Relaxed crystal structures

HoIr2 (Fd-3m), relaxed in PBE:
{"group": "Fd-3m", "origin": 2, "cell": {"a": 7.558}, "sites": [["Ho", "8a", 0.125, 0.125, 0.125], ["Ir", "16d", 0.5, 0.5, 0.5]]}

TiIrBe2 (Fm-3m), relaxed in PBE:
{"group": "Fm-3m", "cell": {"a": 5.678}, "sites": [["Ir", "4a", 0, 0, 0], ["Ti", "4b", 0.5, 0.5, 0.5], ["Be", "8c", 0.25, 0.25, 0.25]]}

LiIrBeSi (F-43m), relaxed in PBE:
{"group": "F-43m", "cell": {"a": 5.705}, "sites": [["Ir", "4a", 0, 0, 0], ["Li", "4b", 0.5, 0.5, 0.5], ["Be", "4c", 0.25, 0.25, 0.25], ["Si", "4d", 0.75, 0.75, 0.75]]}

HoIrAl (Pnma), relaxed in PBE:
{"group": "Pnma", "cell": {"a": 6.859, "b": 4.21, "c": 7.934}, "sites": [["Ho", "4c", 0.0332, 0.25, 0.6788], ["Al", "4c", 0.1391, 0.25, 0.0606], ["Ir", "4c", 0.2677, 0.25, 0.3786]]}

HfIrBe (Pnma), relaxed in PBE:
{"group": "Pnma", "cell": {"a": 6.264, "b": 3.789, "c": 7.41}, "sites": [["Hf", "4c", -0.0254, 0.25, 0.6857], ["Be", "4c", 0.2074, 0.25, 0.1159], ["Ir", "4c", 0.3262, 0.25, 0.4359]]}

TiIrAl (P63/mmc), relaxed in PBE:
{"group": "P6_3/mmc", "cell": {"a": 4.421, "c": 5.321}, "sites": [["Ti", "2a", 0, 0, 0], ["Ir", "2c", "1/3", "2/3", 0.25], ["Al", "2d", "1/3", "2/3", 0.75]]}

TiIrAl (Pnma), relaxed in PBE:
{"group": "Pnma", "cell": {"a": 5.983, "b": 4.259, "c": 7.46}, "sites": [["Ti", "4c", 0.0243, 0.25, 0.675], ["Al", "4c", 0.1482, 0.25, 0.0563], ["Ir", "4c", 0.2338, 0.25, 0.3854]]}

TiIrAl (Pnma), relaxed in PBE:
{"group": "Pnma", "cell": {"a": 5.354, "b": 4.308, "c": 7.791}, "sites": [["Ti", "4c", 0.0273, 0.25, 0.2392], ["Ir", "4c", 0.1951, 0.25, 0.9251], ["Al", "4c", 0.1875, 0.25, 0.5853]]}

Hf4Ir3 (I-43d), relaxed in PBE:
{"group": "I-43d", "cell": {"a": 8.156}, "sites": [["Ir", "12a", 0.375, 0, 0.25], ["Hf", "16c", 0.0675, 0.0675, 0.0675]]}
